Relaxed structures from a DFT study of these cases:
- N on O's site near the interface of amorphous HfO2 on amorphous InGaZn4O7
- N on O's site with added H near the interface of amorphous HfO2 on amorphous InGaZn4O7

They can include metastable forms and reference structures, such as a clean host or a free molecule. Learned potentials proposed many of the starting structures, and made any amorphous part.

A periodic cell (Ga11HHf40In11NO156Zn44, charge +4, net moment 2 μB), relaxed in r2SCAN:
264
Lattice="11 0 0 0 11 0 0 0 26.5684" pbc="T T T"
O 4.43 8.6 0.072
O 2.984 6.446 0.59
O 10.988 7.111 0.568
In 1.528 2.499 0.824
O 6.819 8.943 0.853
O 9.731 9.483 0.881
Zn 0.161 10.783 1
Zn 7.339 7.062 1.059
O 6.178 5.494 1.314
Zn 2.836 8.346 1.292
Zn 5.912 1.747 1.42
O 1.351 4.462 1.428
O 1.854 9.935 1.441
O 5.181 10.93 1.532
In 7.995 10.496 1.555
Zn 4.402 5.938 1.885
O 10.878 1.541 2.01
Zn 3.333 10.988 2.121
Zn 10.159 7.928 2.165
O 7.798 1.391 2.321
Zn 5.57 9.102 2.397
O 2.633 1.784 2.454
O 8.902 4.046 2.604
Zn 6.929 4.267 2.63
O 5.434 3.113 2.694
O 8.423 7.207 2.742
O 4.264 7.776 2.743
Ga 9.312 2.288 2.755
Zn 1.471 5.132 3.175
O 3.441 5.388 3.587
O 7.004 9.906 3.582
Zn 0.984 1.703 3.684
In 3.699 3.141 3.721
O 0.086 6.366 3.76
In 9.002 5.611 4.018
O 10.238 9.064 3.952
O 3.885 10.464 4.03
Zn 5.675 0.099 4.395
O 1.678 3.424 4.385
Ga 3.703 7.087 4.386
Zn 8.145 8.591 4.382
O 9.909 1.751 4.526
O 7.079 4.728 4.591
O 2.163 8.204 4.566
Ga 0.369 7.852 4.814
Zn 10.02 10.823 4.756
O 1.189 0.201 5.137
O 4.894 1.923 5.087
Ga 2.614 9.914 5.147
Zn 6.316 3.18 5.347
O 8.166 7.091 5.597
Zn 0.858 4.553 5.748
O 4.953 7.273 5.707
O 9.891 4.789 5.8
Zn 6.428 6.003 5.955
Zn 9.443 2.899 6.097
O 8.786 10.184 6.151
O 2.158 5.801 6.443
O 5.833 10.696 6.435
Ga 1.026 1.282 6.652
O 0.112 7.913 6.659
Zn 4.531 1.21 6.822
O 7.66 2.235 6.751
O 5.324 4.369 6.777
Zn 5.237 8.823 6.811
Ga 7.554 0.318 6.898
O 3.052 9.249 6.909
O 0.397 2.958 6.957
In 9.352 6.404 7.147
Zn 3.6 4.886 7.206
O 2.655 0.982 7.534
Zn 1.973 7.411 7.524
Zn 10.116 9.444 7.466
O 10.708 0.418 7.656
O 7.555 5.417 7.978
In 6.513 3.561 8.365
Ga 2.647 10.27 8.384
O 5.107 1.983 8.53
Zn 0.765 4.153 8.479
O 6.038 8.27 8.503
O 10.686 5.701 8.61
O 7.542 0.038 8.735
O 9.221 8.083 8.811
O 2.645 4.175 8.872
O 3.105 7.284 9.171
O 1.046 9.778 9.218
Zn 3.236 2.35 9.288
Ga 0.351 0.585 9.359
O 10.329 3.088 9.65
In 6.609 6.387 9.559
O 4.015 10.463 9.583
Zn 5.668 0.546 9.679
In 7.546 9.194 9.801
Zn 4.489 8.505 9.905
O 5.266 4.829 9.964
Ga 9.988 6.688 9.965
Zn 8.211 1.192 10.165
O 1.7 1.429 10.222
O 7.324 2.936 10.404
In 3.197 5.602 10.415
O 9.988 0.335 10.589
O 8.453 6.007 10.825
N 10.235 3.364 10.865
O 6.265 7.871 11
In 10.977 9.241 11.074
O 3.984 2.174 11.175
O 0.273 7.163 11.168
O 6.803 10.995 11.219
Zn 5.505 3.407 11.392
O 8.922 8.852 11.421
Zn 8.441 4.186 11.518
In 3.247 0.145 11.592
O 4.147 9.182 11.845
Zn 10.555 1.643 11.976
O 1.969 4.734 11.961
Zn 2.344 2.845 12.119
O 1.547 10.003 12.149
O 3.888 6.578 12.218
H 7.961 1.714 12.28
Zn 2.533 8.23 12.375
Zn 8.332 7.24 12.47
Zn 8.525 10.317 12.589
O 8.753 1.402 12.747
Ga 5.21 7.847 12.667
Zn 0.536 5.822 12.877
Zn 6.092 0.127 13.129
O 1.009 1.72 13.084
O 5.156 4.055 13.19
O 8.285 4.158 13.439
O 4.225 0.551 13.466
Zn 3.447 5.112 13.542
O 6.678 7.069 13.512
O 9.727 6.647 13.735
O 1.518 7.372 13.7
O 10.163 9.952 13.777
Zn 6.542 5.085 13.947
O 6.568 1.888 14.021
Zn 0.972 10.849 13.958
O 7.287 9.869 14.062
O 2.916 3.088 14.159
Ga 8.259 2.502 14.423
Zn 10.784 8.175 14.401
O 10.964 4.326 14.498
O 4.599 8.332 14.563
Hf 4.764 2.378 14.739
Hf 1.113 2.746 14.995
O 2.178 9.731 15.038
Zn 4.085 10.271 15.005
O 9.56 1.523 15.349
Hf 9.344 5.283 15.271
O 3.122 5.751 15.381
Hf 8.85 10.331 15.437
Hf 2.546 7.684 15.515
O 7.315 5.847 15.615
Hf 6.533 7.814 15.567
O 1.114 0.924 15.724
O 8.263 3.616 16.043
O 8.469 8.361 16.01
O 4.726 0.835 16.133
O 5.102 3.844 16.058
O 0.657 7.591 16.131
O 7.578 0.506 16.461
O 10.447 9.824 16.533
O 1.902 3.389 16.741
O 5.86 9.227 16.895
O 5.418 6.69 16.955
Hf 1.416 10.38 17.039
O 9.733 5.958 17.087
Hf 3.408 4.735 17.151
O 2.949 8.874 17.211
Hf 8.841 2.011 17.375
Hf 6.661 4.761 17.403
Hf 10.228 7.932 17.544
Hf 5.915 0.191 17.661
O 10.27 3.463 18.091
O 2.145 0.79 18.191
O 10.364 0.911 18.237
Hf 4.536 8.029 18.193
O 7.386 3.072 18.345
O 3.006 6.374 18.254
Hf 1.013 2.362 18.502
O 4.952 4.409 18.493
O 7.7 5.924 18.745
O 0.476 9.308 18.698
O 8.791 8.732 18.841
O 7.697 0.553 18.871
O 4.862 9.972 18.967
O 2.381 3.915 19.129
O 0.193 6.696 19.124
O 5.227 1.591 19.199
Hf 9.582 5.127 19.189
Hf 9.43 10.626 19.622
O 5.652 7.47 19.81
Hf 4.258 3.323 20.074
Hf 1.825 5.722 20.084
Hf 7.705 7.715 20.242
Hf 7.285 2.1 20.378
O 0.716 2.071 20.48
O 8.702 3.72 20.463
Hf 1.209 8.936 20.509
Hf 4.459 0.073 20.563
O 2.761 7.591 20.632
O 2.497 10.434 20.632
O 10.998 4.704 20.725
O 9.077 1.212 20.819
O 9.026 6.45 20.912
O 5.944 3.526 21.094
O 10.934 10.443 21.067
O 3.436 1.78 21.165
O 3.545 4.986 21.197
O 8.411 9.566 21.234
O 6.279 0.553 21.389
Hf 10.124 2.804 21.568
Hf 4.741 7.429 21.677
Hf 1.667 0.869 21.882
O 4.788 9.502 21.854
O 0.011 7.991 22.029
O 6.779 8.008 22.115
O 1.421 5.923 22.306
Hf 10.206 5.942 22.489
O 5.758 5.937 22.641
O 7.808 2.54 22.654
Hf 6.676 10.045 22.679
O 1.68 3.122 22.856
Hf 9.985 9.899 22.884
O 10.88 1.176 22.961
Hf 6.547 4.113 22.992
O 1.585 9.713 22.985
Hf 2.891 4.579 23.112
O 10.312 3.984 23.219
O 8.283 5.501 23.42
O 3.615 7.402 23.356
Hf 1.577 7.683 23.467
O 8.345 10.901 23.543
O 4.619 3.498 23.621
O 2.507 0.937 23.765
O 8.907 8.27 23.756
Hf 7.154 7.107 24.08
O 5.747 0.616 24.216
Hf 0.495 2.487 24.524
O 10.982 6.726 24.479
O 6.121 8.919 24.46
Hf 7.763 1.514 24.629
O 2.462 5.703 24.771
O 10.799 9.717 24.787
Hf 4.105 1.885 24.86
Zn 9.128 4.176 24.92
O 7.195 3.581 24.97
Hf 1.884 10.429 24.996
O 9.544 2.107 25.123
O 5.657 6.117 25.242
O 2.153 8.411 25.293
Hf 3.959 7.141 25.415
O 2.39 2.955 25.508
O 10.966 4.133 25.741
Hf 9.884 8.105 25.652
O 3.691 0.043 25.806
O 8.232 6.991 25.888
O 0.855 0.903 26.029
Hf 5.585 10.183 26.024
Zn 5.922 4.39 26.245
O 7.282 0.405 26.307
O 5.097 2.618 26.422
Hf 1.114 5.647 26.364

A periodic cell (Ga11HHf40In11NO156Zn44, charge +3, net moment 1 μB), relaxed in r2SCAN:
264
Lattice="11 0 0 0 11 0 0 0 26.5684" pbc="T T T"
O 4.445 8.593 0.052
O 2.992 6.439 0.6
O 10.984 7.125 0.584
In 1.469 2.571 0.816
O 6.792 8.966 0.904
O 9.711 9.496 0.914
Zn 0.1 10.834 1.004
Zn 7.312 7.094 1.085
O 1.889 10.002 1.147
O 6.152 5.536 1.302
Zn 2.856 8.372 1.279
Zn 5.844 1.789 1.462
O 1.325 4.517 1.463
O 5.168 10.962 1.504
In 7.976 10.517 1.606
Zn 4.379 5.935 1.948
O 10.802 1.589 1.996
Zn 3.298 0.05 2.061
Zn 10.134 7.929 2.193
O 7.722 1.444 2.317
O 2.573 1.829 2.443
Zn 5.53 9.157 2.452
O 5.26 3.267 2.55
O 8.829 4.094 2.62
Zn 6.852 4.292 2.652
O 4.208 7.823 2.746
Ga 9.24 2.336 2.772
O 8.382 7.254 2.762
Zn 1.423 5.2 3.211
O 3.379 5.467 3.649
O 6.991 9.958 3.597
Zn 0.919 1.782 3.652
O 0.042 6.475 3.701
In 3.645 3.187 3.753
O 10.183 9.156 3.943
In 8.942 5.67 4.035
O 3.884 10.554 3.956
Zn 5.679 0.164 4.423
O 1.629 3.478 4.423
Ga 3.612 7.19 4.42
Zn 8.139 8.667 4.438
O 9.856 1.829 4.527
O 6.992 4.797 4.578
O 2.113 8.35 4.558
Ga 0.335 7.941 4.797
Zn 10.014 10.898 4.816
O 1.169 0.303 5.062
O 4.935 2.026 5.05
Ga 2.638 10.051 5.151
Zn 6.293 3.3 5.488
O 8.05 7.143 5.612
O 4.879 7.422 5.71
Zn 0.868 4.659 5.812
O 9.87 4.891 5.792
Zn 6.315 6.127 5.885
Zn 9.418 3.001 6.103
O 8.822 10.27 6.232
O 5.894 10.792 6.443
Ga 1.071 1.44 6.545
O 2.069 5.956 6.538
O 10.918 7.923 6.578
Zn 4.549 1.252 6.783
O 7.659 2.332 6.783
O 5.317 4.577 6.875
Zn 5.11 8.959 6.891
O 3.16 9.63 6.884
Ga 7.593 0.4 6.989
O 0.321 3.046 6.969
In 9.293 6.495 7.152
O 2.699 1.237 7.375
Zn 3.606 5.24 7.381
Zn 10.217 9.517 7.529
O 10.883 0.447 7.607
Zn 1.53 7.378 7.882
O 7.671 5.416 8.111
In 6.519 3.618 8.421
Ga 2.43 10.542 8.403
O 5.108 2.046 8.511
Zn 0.729 4.259 8.512
O 10.844 5.946 8.571
O 5.997 8.33 8.574
O 7.576 0.155 8.83
O 9.188 8.15 8.844
O 1.071 9.255 8.829
O 2.607 4.175 8.912
O 3.2 7.05 9.061
Zn 3.2 2.347 9.195
Ga 0.055 1.2 9.251
Zn 5.666 0.506 9.512
O 3.982 10.46 9.477
O 10.503 3.009 9.57
In 6.634 6.442 9.58
Zn 4.329 8.509 9.713
O 1.792 0.922 9.788
In 7.552 9.289 9.878
O 5.294 4.866 10.008
Ga 10.003 6.786 9.972
O 7.249 2.997 10.445
O 10.035 0.319 10.488
In 3.245 5.507 10.471
Zn 8.048 1.216 10.678
In 0.058 9.399 10.712
O 8.541 6.04 10.83
N 10.258 3.219 10.911
O 3.825 2.198 11.134
O 0.376 7.281 11.098
O 6.493 7.847 11.11
O 6.587 10.926 11.191
Zn 5.478 3.341 11.365
Zn 8.588 4.176 11.371
O 9.045 8.935 11.435
In 3.346 0.081 11.508
O 4.122 9.041 11.685
Zn 10.532 1.604 12.007
O 1.938 4.715 12.015
O 1.566 9.987 12.031
Zn 2.461 8.18 12.217
Zn 2.374 2.833 12.277
O 3.909 6.494 12.259
Zn 8.291 7.308 12.403
Ga 5.228 7.791 12.577
O 8.749 1.251 12.652
Zn 0.542 5.976 12.662
Zn 8.728 10.289 12.72
Zn 6.23 0.138 13.125
O 1.031 1.638 13.102
O 5.125 3.955 13.197
O 4.297 0.514 13.394
O 8.368 4.128 13.376
O 6.653 6.982 13.511
H 10.322 4.028 13.637
Zn 3.424 5.053 13.589
O 9.749 6.623 13.672
O 1.571 7.361 13.665
Zn 6.573 5.005 13.812
Zn 1.041 10.754 13.865
O 10.224 9.905 13.994
O 6.606 1.851 14.127
O 7.321 9.773 14.09
Ga 8.346 2.389 14.15
O 2.867 3.01 14.248
O 10.896 4.304 14.375
Zn 10.84 8.095 14.38
O 4.621 8.317 14.519
Hf 4.763 2.325 14.74
Zn 4.133 10.269 14.937
O 2.246 9.716 14.992
Hf 1.004 2.573 15.059
O 9.778 1.849 15.258
Hf 9.204 5.398 15.307
O 3.08 5.699 15.418
Hf 2.644 7.669 15.423
Hf 6.483 7.759 15.529
Hf 8.841 10.084 15.545
O 7.232 5.795 15.587
O 1.127 0.798 15.752
O 8.508 8.154 15.975
O 4.774 0.766 16.116
O 8.26 3.703 16.075
O 5.037 3.785 16.075
O 0.749 7.666 16.131
O 7.749 0.493 16.468
O 1.812 3.336 16.748
O 10.425 9.794 16.717
O 5.365 6.659 16.912
O 5.986 9.184 16.91
Hf 1.475 10.258 17.03
O 9.832 5.927 17.069
O 3.045 8.798 17.143
Hf 8.919 2.085 17.232
Hf 3.366 4.663 17.177
Hf 6.648 4.636 17.373
Hf 10.371 7.847 17.621
Hf 5.971 0.127 17.661
O 10.306 3.461 18.089
O 2.12 0.702 18.201
Hf 4.552 7.951 18.211
O 10.318 0.933 18.262
O 7.351 2.878 18.264
O 3.037 6.301 18.335
Hf 0.996 2.279 18.545
O 4.942 4.333 18.496
O 7.716 5.771 18.661
O 0.673 9.176 18.71
O 8.897 8.634 18.872
O 4.836 9.933 18.93
O 7.599 0.318 18.96
O 2.378 3.848 19.146
O 5.218 1.537 19.202
Hf 9.586 5.068 19.196
O 0.226 6.611 19.153
Hf 9.41 10.598 19.604
O 5.711 7.438 19.822
Hf 4.27 3.272 20.094
Hf 1.85 5.659 20.124
Hf 7.27 2.013 20.318
Hf 7.741 7.725 20.294
O 8.688 3.637 20.389
O 0.683 2.033 20.518
Hf 4.468 0.028 20.553
Hf 1.251 8.905 20.573
O 2.794 7.546 20.67
O 2.517 10.408 20.697
O 9.047 1.149 20.813
O 10.972 4.662 20.774
O 9.006 6.389 20.913
O 5.975 3.458 21.089
O 10.928 10.393 21.058
O 3.444 1.733 21.184
O 3.568 4.93 21.216
O 8.414 9.525 21.24
O 6.258 0.547 21.424
Hf 10.053 2.757 21.605
Hf 4.77 7.391 21.69
O 4.818 9.461 21.841
Hf 1.668 0.852 21.915
O 0.023 7.931 22.045
O 6.798 7.985 22.155
O 1.452 5.878 22.323
Hf 10.228 5.905 22.492
O 5.794 5.89 22.623
O 7.912 2.549 22.654
Hf 6.684 10.04 22.708
O 1.723 3.08 22.857
Hf 10.02 9.873 22.91
O 10.866 1.151 22.963
Hf 6.587 4.076 22.982
O 1.546 9.673 23.029
Hf 2.921 4.538 23.142
O 10.347 3.952 23.243
O 8.32 5.486 23.433
O 3.651 7.391 23.374
Hf 1.601 7.643 23.491
O 8.373 10.893 23.532
O 4.657 3.46 23.604
O 2.432 0.909 23.834
O 8.937 8.258 23.773
Hf 7.181 7.087 24.096
O 5.789 0.587 24.206
Hf 0.535 2.448 24.52
O 10.995 6.706 24.508
O 6.16 8.904 24.477
Hf 7.796 1.488 24.654
O 2.478 5.689 24.776
O 10.789 9.738 24.845
Hf 4.114 1.862 24.855
Zn 9.171 4.137 24.934
O 7.226 3.566 24.967
O 9.573 2.091 25.137
Hf 1.885 10.394 25.124
O 5.675 6.088 25.223
O 2.147 8.354 25.317
Hf 3.983 7.113 25.432
O 2.437 2.956 25.507
Hf 9.887 8.111 25.681
O 3.737 0.029 25.781
O 0.025 4.098 25.769
O 8.223 7.017 25.916
Hf 5.621 10.173 26.036
O 0.853 0.939 26.058
O 7.345 0.359 26.298
Zn 5.949 4.38 26.258
O 5.152 2.588 26.373
Hf 1.123 5.678 26.373

A periodic cell (Ga11HHf40In11NO156Zn44, charge +3, net moment 1 μB), relaxed in r2SCAN:
264
Lattice="11 0 0 0 11 0 0 0 26.5684" pbc="T T T"
O 4.427 8.601 0.05
O 2.968 6.456 0.594
O 10.974 7.128 0.564
In 1.499 2.529 0.821
O 6.794 8.983 0.863
O 9.707 9.51 0.879
Zn 7.299 7.1 1.05
Zn 0.133 10.813 1.008
Zn 2.817 8.383 1.24
O 6.145 5.542 1.301
Zn 5.822 1.787 1.438
O 1.327 4.49 1.442
O 1.842 9.974 1.42
O 5.125 10.968 1.52
In 7.978 10.543 1.552
Zn 4.366 5.948 1.914
O 10.816 1.589 1.995
Zn 3.288 0.032 2.174
Zn 10.134 7.949 2.155
O 7.72 1.452 2.307
Zn 5.54 9.168 2.396
O 2.569 1.834 2.497
O 5.255 3.264 2.548
O 8.826 4.088 2.609
Zn 6.849 4.281 2.628
Ga 9.248 2.331 2.748
O 8.389 7.247 2.726
O 4.226 7.841 2.718
Zn 1.42 5.19 3.18
O 3.373 5.491 3.643
O 6.988 9.97 3.563
Zn 0.908 1.803 3.679
O 0.035 6.442 3.714
In 3.649 3.21 3.762
O 10.166 9.137 3.927
In 8.934 5.661 4.01
O 3.885 10.524 4.065
Zn 8.119 8.644 4.345
Zn 5.693 0.155 4.42
O 1.63 3.522 4.442
Ga 3.635 7.227 4.36
O 9.864 1.827 4.516
O 6.985 4.782 4.564
O 2.094 8.304 4.626
Ga 0.294 7.918 4.795
Zn 9.992 10.884 4.798
O 4.946 2.02 5.035
O 1.14 0.263 5.078
Ga 2.602 10.016 5.203
Zn 6.314 3.277 5.475
O 7.967 7.149 5.545
O 4.82 7.402 5.735
Zn 0.847 4.696 5.821
O 9.842 4.912 5.811
Zn 6.252 6.095 5.843
Zn 9.417 3.004 6.088
O 8.835 10.268 6.239
O 5.894 10.783 6.453
Ga 1.058 1.384 6.569
O 10.879 7.877 6.581
Zn 4.568 1.271 6.767
O 7.66 2.325 6.772
O 1.952 5.955 6.804
O 0.337 3.019 6.929
O 5.284 4.556 6.866
Zn 5.185 8.942 6.879
Ga 7.607 0.392 6.997
O 3.069 9.454 6.96
In 9.17 6.543 7.103
O 2.717 1.133 7.331
Zn 3.6 5.226 7.444
Zn 10.251 9.495 7.522
O 10.871 0.423 7.644
Zn 2.069 7.769 7.668
O 7.644 5.416 8.096
H 0.445 6.238 8.158
In 6.518 3.611 8.42
O 5.113 2.031 8.498
O 6.1 8.343 8.508
Ga 2.473 10.565 8.479
Zn 0.771 4.038 8.551
O 10.721 5.736 8.593
O 7.617 0.166 8.838
O 9.191 8.074 8.793
O 1.117 9.269 8.853
O 2.616 4.16 8.97
O 3.401 7.091 9.069
Zn 3.268 2.354 9.247
Ga 0.057 1.115 9.311
Zn 5.695 0.52 9.536
O 4.027 10.454 9.519
O 10.442 2.92 9.551
In 6.6 6.423 9.577
O 1.831 0.968 9.786
Zn 4.513 8.535 9.848
In 7.57 9.277 9.858
O 5.275 4.842 9.995
Ga 9.923 6.794 10.008
O 7.257 3.004 10.423
In 3.255 5.561 10.493
O 10.089 0.23 10.563
Zn 8.056 1.234 10.693
O 8.48 6.014 10.837
In 0.115 9.321 10.766
N 10.265 3.191 10.901
O 0.361 7.191 11.047
O 6.342 7.876 11.028
O 3.893 2.185 11.156
O 6.621 10.902 11.184
Zn 5.528 3.372 11.402
Zn 8.61 4.147 11.429
O 9.035 8.838 11.393
In 3.36 0.101 11.57
O 4.163 9.109 11.796
O 1.963 4.729 12.006
O 1.606 9.971 12.04
Zn 10.569 1.634 12.073
Zn 2.421 2.865 12.243
O 3.93 6.534 12.273
Zn 2.536 8.218 12.346
Zn 8.356 7.26 12.467
O 8.764 1.277 12.604
Zn 8.752 10.288 12.627
Zn 0.535 5.89 12.724
Ga 5.254 7.822 12.651
Zn 6.217 0.11 13.117
O 1.134 1.62 13.071
O 5.17 3.999 13.203
O 4.301 0.517 13.444
O 8.328 4.11 13.379
O 6.715 7.024 13.509
Zn 3.492 5.092 13.602
O 9.8 6.551 13.671
O 1.556 7.338 13.677
Zn 6.606 5.025 13.882
O 10.256 9.877 13.87
Zn 1.037 10.77 13.891
O 7.379 9.807 14.034
O 6.595 1.828 14.071
Ga 8.335 2.376 14.163
O 2.96 3.065 14.205
Zn 10.806 8.089 14.387
O 10.928 4.146 14.575
O 4.648 8.303 14.551
Hf 4.811 2.324 14.76
Hf 1.153 2.654 15.01
O 2.243 9.716 15.004
Zn 4.149 10.241 14.972
Hf 9.358 5.183 15.242
O 9.523 1.445 15.28
O 3.127 5.722 15.421
Hf 2.594 7.667 15.468
Hf 8.875 10.281 15.452
O 7.322 5.787 15.592
Hf 6.57 7.75 15.565
O 1.078 0.849 15.742
O 8.268 3.572 16.008
O 8.504 8.287 16.011
O 4.741 0.778 16.144
O 5.101 3.802 16.075
O 0.709 7.63 16.129
O 7.602 0.425 16.51
O 10.429 9.803 16.611
O 1.937 3.307 16.76
O 5.897 9.158 16.916
O 9.778 5.918 17.039
O 5.436 6.628 16.952
Hf 1.431 10.297 17.017
Hf 3.417 4.681 17.174
O 2.994 8.808 17.178
Hf 8.836 2 17.279
Hf 6.675 4.693 17.363
Hf 10.243 7.88 17.529
Hf 5.923 0.12 17.676
O 10.282 3.435 18.058
O 2.111 0.709 18.2
O 10.317 0.906 18.246
Hf 4.557 7.968 18.188
O 7.366 2.97 18.3
O 3.03 6.317 18.306
Hf 0.998 2.3 18.494
O 4.967 4.355 18.501
O 7.725 5.853 18.703
O 0.539 9.227 18.689
O 7.633 0.436 18.934
O 8.828 8.675 18.859
O 4.843 9.916 18.976
O 2.376 3.866 19.141
O 0.196 6.629 19.112
O 5.205 1.547 19.204
Hf 9.601 5.082 19.153
Hf 9.407 10.604 19.603
O 5.672 7.422 19.816
Hf 4.257 3.289 20.079
Hf 1.832 5.686 20.08
Hf 7.717 7.686 20.248
Hf 7.277 2.053 20.344
O 8.695 3.668 20.412
O 0.693 2.045 20.481
Hf 1.214 8.912 20.513
Hf 4.454 0.041 20.564
O 2.761 7.564 20.649
O 10.985 4.672 20.737
O 2.496 10.409 20.653
O 9.056 1.168 20.828
O 9.018 6.403 20.906
O 5.95 3.485 21.092
O 10.927 10.417 21.052
O 3.428 1.748 21.176
O 3.551 4.962 21.2
O 8.406 9.534 21.242
O 6.26 0.542 21.409
Hf 10.088 2.776 21.567
Hf 4.74 7.404 21.672
Hf 1.653 0.853 21.873
O 4.792 9.471 21.854
O 0.005 7.966 22.03
O 6.779 7.983 22.12
O 1.421 5.905 22.31
Hf 10.215 5.912 22.469
O 5.759 5.912 22.636
O 7.846 2.543 22.654
Hf 6.68 10.026 22.675
O 1.687 3.118 22.855
Hf 9.979 9.892 22.873
O 10.868 1.159 22.957
Hf 6.552 4.093 22.981
O 1.57 9.697 22.997
Hf 2.895 4.57 23.115
O 10.314 3.961 23.219
O 8.292 5.494 23.422
O 3.615 7.388 23.359
Hf 1.573 7.667 23.468
O 8.342 10.898 23.535
O 4.622 3.482 23.607
O 2.458 0.939 23.775
O 8.901 8.27 23.757
Hf 7.154 7.096 24.075
O 5.744 0.611 24.211
Hf 0.5 2.474 24.512
O 10.976 6.721 24.487
O 6.128 8.916 24.46
Hf 7.765 1.51 24.624
Hf 4.093 1.873 24.841
O 2.456 5.697 24.775
O 10.781 9.728 24.792
Zn 9.133 4.162 24.912
O 7.193 3.58 24.966
Hf 1.862 10.422 25.007
O 9.544 2.1 25.124
O 5.651 6.11 25.231
O 2.138 8.399 25.299
Hf 3.956 7.13 25.414
O 2.391 2.953 25.511
Hf 9.871 8.115 25.647
O 10.975 4.123 25.746
O 3.683 0.031 25.777
O 8.213 7.012 25.894
O 0.847 0.911 26.04
Hf 5.58 10.19 26.01
Zn 5.915 4.393 26.247
O 7.283 0.401 26.293
O 5.101 2.613 26.38
Hf 1.099 5.664 26.36
